Relaxed point defects in CdZnTe2 (I-42d)

Each is one defect in a periodic cell, named by the atoms that it adds and removes. Nearby atoms may have rearranged, and its site needn't be the most stable one. Unless it was free, the lattice is the bulk crystal's, which may come from another functional.

Ag in place of one Zn atom (AgCd12Te24Zn11, charge -1), relaxed in r2SCAN+rVV10:
48
Lattice="3.1607 -9.4821 -6.2378 3.1607 9.4821 -6.2378 9.4821 -3.1607 6.2378" pbc="T T T"
Cd 6.305 0 -12.439
Cd 6.358 -3.18 -9.378
Cd 6.285 3.162 -9.367
Te 7.953 -1.47 -7.886
Te 4.683 1.46 -7.87
Te 4.736 -4.886 -7.805
Cd 9.449 -3.155 -6.277
Zn 12.612 0 -6.255
Cd 3.18 3.143 -6.266
Zn 6.318 -6.316 -6.244
Cd 3.155 -3.159 -6.215
Ag 6.315 -0.018 -6.232
Cd 9.49 3.14 -6.18
Zn 6.326 6.29 -6.235
Te 4.901 -7.894 -4.678
Te 7.738 -4.735 -4.679
Te 11.173 -1.577 -4.719
Te 4.915 4.7 -4.685
Te 14.056 -4.742 -4.65
Te 4.832 -1.646 -4.604
Te 7.797 1.614 -4.604
Zn 6.341 -9.523 -3.159
Cd 9.473 -6.308 -3.113
Zn 6.277 -3.188 -3.098
Zn 12.611 -3.113 -3.146
Cd 3.149 -0.031 -3.096
Cd 9.505 0.023 -3.104
Zn 6.371 3.162 -3.097
Zn 12.641 3.162 -3.111
Te 11.064 -10.904 -1.554
Te 7.884 -8.054 -1.58
Te 11.07 -4.579 -1.567
Te 7.914 -1.752 -1.579
Te 4.739 1.743 -1.565
Te 4.74 -4.64 -1.533
Te 1.559 -1.745 -1.519
Te 11.074 1.753 -1.527
Te 7.921 4.599 -1.531
Zn 9.501 -3.145 -0.004
Cd 6.348 0.005 -0.039
Zn 9.493 3.172 0.017
Te 10.871 -7.9 1.539
Te 4.627 -1.59 1.513
Te 8.083 -4.72 1.561
Te 10.92 -1.575 1.568
Te 8.052 1.586 1.562
Cd 6.326 -3.164 3.121
Zn 9.486 0 3.115

Ag in place of one Zn atom (AgCd24Te48Zn23, charge +1), relaxed in r2SCAN+rVV10:
96
Lattice="-9.4821 -9.4821 -6.2378 9.4821 -9.4821 -6.2378 6.3214 -6.3214 12.4756" pbc="T T T"
Te 1.734 -17.384 -10.926
Cd 0.004 -15.774 -9.391
Te 1.614 -20.454 -7.866
Te -4.753 -14.065 -7.788
Te 1.577 -14.07 -7.79
Ag 0.011 -18.968 -6.229
Cd -3.159 -15.795 -6.232
Cd 3.16 -15.795 -6.222
Zn -0.001 -12.664 -6.215
Zn 6.322 -12.645 -6.248
Cd 3.153 -9.528 -6.214
Te 4.874 -20.549 -4.682
Te -1.425 -14.228 -4.655
Te 4.903 -14.206 -4.67
Te -4.88 -11.072 -4.691
Te 7.746 -11.066 -4.677
Te -1.43 -7.914 -4.659
Te 4.881 -7.902 -4.679
Te 1.447 -17.308 -4.594
Te 1.418 -11.088 -4.648
Cd 9.494 -12.692 -3.162
Cd 3.156 -18.975 -3.105
Zn 0.012 -15.765 -3.062
Zn 6.321 -15.806 -3.123
Cd -3.168 -12.652 -3.105
Cd 3.169 -12.648 -3.09
Zn -6.312 -9.485 -3.141
Zn -0.012 -9.501 -3.099
Zn 6.319 -9.483 -3.127
Cd -3.174 -6.324 -3.111
Cd 3.149 -6.326 -3.095
Te 4.735 -23.551 -1.561
Te 4.742 -17.217 -1.551
Te 7.905 -14.383 -1.558
Te -4.765 -8.057 -1.553
Te 1.582 -8.085 -1.552
Te 7.872 -7.984 -1.613
Te -1.587 -4.592 -1.558
Te -1.573 -17.224 -1.54
Te 1.591 -14.353 -1.497
Te -1.594 -10.915 -1.544
Te 4.765 -10.905 -1.536
Cd 6.336 -18.962 -0.003
Zn 3.157 -15.824 0.028
Zn 9.492 -15.8 0.008
Cd 6.321 -12.671 0.021
Cd -0.015 -12.623 0.041
Zn -3.185 -9.487 -0.001
Zn 3.177 -9.478 0.02
Cd -0.012 -6.346 -0.014
Zn 3.152 -3.159 0.003
Te 4.571 -20.524 1.535
Te 1.749 -4.783 1.528
Te 1.73 -17.394 1.584
Te 8.066 -17.382 1.563
Te -1.748 -14.227 1.571
Te 4.581 -14.244 1.589
Te 10.907 -14.221 1.568
Te 1.748 -11.056 1.579
Te 8.027 -11.13 1.637
Te -1.751 -7.909 1.557
Te 4.609 -7.909 1.579
Zn 3.152 -18.979 3.135
Zn 9.473 -18.977 3.128
Cd -0.017 -15.806 3.127
Cd 6.327 -15.826 3.137
Cd 12.644 -15.807 3.113
Zn 3.153 -12.65 3.135
Zn -3.172 -12.643 3.118
Cd 0 -9.47 3.122
Zn 3.167 -6.328 3.125
Zn 9.463 -12.685 3.156
Cd 6.331 -9.492 3.151
Te 4.75 -17.565 4.688
Te 11.06 -17.543 4.674
Te 1.577 -14.078 4.685
Te 7.895 -14.101 4.725
Te -1.582 -11.214 4.669
Te 4.73 -11.232 4.707
Te 11.045 -11.222 4.687
Te 1.581 -7.742 4.683
Te 4.752 -4.921 4.678
Cd 3.176 -15.807 6.232
Zn 12.635 -12.655 6.233
Zn -0.004 -12.641 6.229
Zn 6.316 -6.326 6.247
Cd 3.157 -3.182 6.219
Zn 6.315 -12.652 6.266
Cd 3.153 -9.471 6.253
Cd 9.471 -9.482 6.257
Te 1.414 -11.066 7.798
Te 7.741 -11.069 7.814
Te 4.9 -7.906 7.804
Zn 6.312 -9.487 9.365
Te 7.894 -8.068 10.918
Cd 6.32 -6.329 12.467

Ag in place of one Zn atom (AgCd24Te48Zn23, atomic moments summing to 0.7 μB), relaxed in r2SCAN+rVV10:
96
Lattice="-9.4821 -9.4821 -6.2378 9.4821 -9.4821 -6.2378 6.3214 -6.3214 12.4756" pbc="T T T"
Te 1.742 -17.39 -10.926
Cd -0.001 -15.79 -9.398
Te 1.614 -20.439 -7.882
Te -4.747 -14.076 -7.795
Te 1.578 -14.084 -7.796
Cd 3.155 -15.813 -6.223
Zn -0.002 -12.67 -6.233
Zn 6.329 -12.641 -6.245
Cd 3.151 -9.522 -6.221
Cd 9.478 -9.482 -6.235
Te 4.872 -20.553 -4.686
Te -1.423 -14.237 -4.665
Te 4.902 -14.212 -4.681
Te -4.87 -11.081 -4.712
Te 1.417 -11.092 -4.66
Te 7.745 -11.067 -4.677
Te -1.43 -7.916 -4.66
Te 4.883 -7.905 -4.689
Te 1.441 -17.317 -4.598
Cd 9.505 -12.675 -3.159
Zn -6.308 -9.519 -3.159
Cd 3.159 -18.97 -3.113
Zn 0.02 -15.774 -3.067
Zn 6.33 -15.795 -3.128
Cd -3.165 -12.661 -3.117
Cd 3.172 -12.647 -3.1
Zn -0.007 -9.504 -3.104
Zn 6.317 -9.478 -3.132
Cd -3.18 -6.334 -3.112
Cd 3.155 -6.329 -3.11
Te 4.736 -23.55 -1.56
Te 4.748 -17.213 -1.562
Te 7.903 -14.371 -1.564
Te -1.593 -10.918 -1.551
Te -4.769 -8.07 -1.563
Te 1.585 -8.084 -1.56
Te 7.878 -7.992 -1.627
Te -1.589 -4.595 -1.564
Te -1.576 -17.23 -1.548
Te 1.595 -14.354 -1.506
Te 4.763 -10.907 -1.546
Cd 6.333 -18.962 -0.008
Zn 3.167 -15.816 0.021
Zn 9.482 -15.794 0.002
Cd 6.333 -12.651 0.022
Cd -0.01 -12.627 0.032
Zn -3.187 -9.492 -0.007
Zn 3.181 -9.482 0.014
Ag 9.485 -9.498 0.001
Cd -0.011 -6.348 -0.017
Cd 6.331 -6.335 -0.002
Zn 3.153 -3.173 -0.008
Te 4.576 -20.527 1.528
Te 1.744 -4.786 1.526
Te 1.735 -17.396 1.572
Te 8.065 -17.383 1.559
Te -1.748 -14.229 1.567
Te 4.584 -14.233 1.578
Te 10.897 -14.214 1.564
Te 1.748 -11.056 1.574
Te 8.026 -11.12 1.644
Te -1.751 -7.913 1.552
Te 4.606 -7.915 1.576
Zn 3.156 -18.983 3.129
Zn 9.469 -18.979 3.131
Cd -0.012 -15.812 3.122
Cd 6.327 -15.814 3.124
Cd 12.636 -15.798 3.111
Zn 3.153 -12.652 3.134
Zn -3.174 -12.642 3.114
Cd 0 -9.475 3.118
Cd 6.323 -9.511 3.149
Zn 3.166 -6.336 3.122
Zn 9.451 -12.678 3.156
Te 4.752 -17.561 4.673
Te 11.061 -17.545 4.674
Te 1.575 -14.079 4.679
Te 7.89 -14.101 4.725
Te -1.582 -11.218 4.667
Te 4.717 -11.23 4.71
Te 11.052 -11.226 4.676
Te 1.574 -7.742 4.683
Te 4.743 -4.917 4.678
Cd 3.179 -15.81 6.222
Zn -0.011 -12.651 6.229
Zn 12.633 -12.649 6.23
Cd 9.478 -9.489 6.241
Zn 6.318 -6.332 6.237
Cd 3.138 -3.167 6.205
Zn 6.306 -12.653 6.258
Cd 3.141 -9.48 6.256
Te 1.405 -11.071 7.802
Te 7.741 -11.07 7.804
Te 4.893 -7.905 7.802
Zn 6.314 -9.488 9.361
Te 7.89 -8.066 10.919
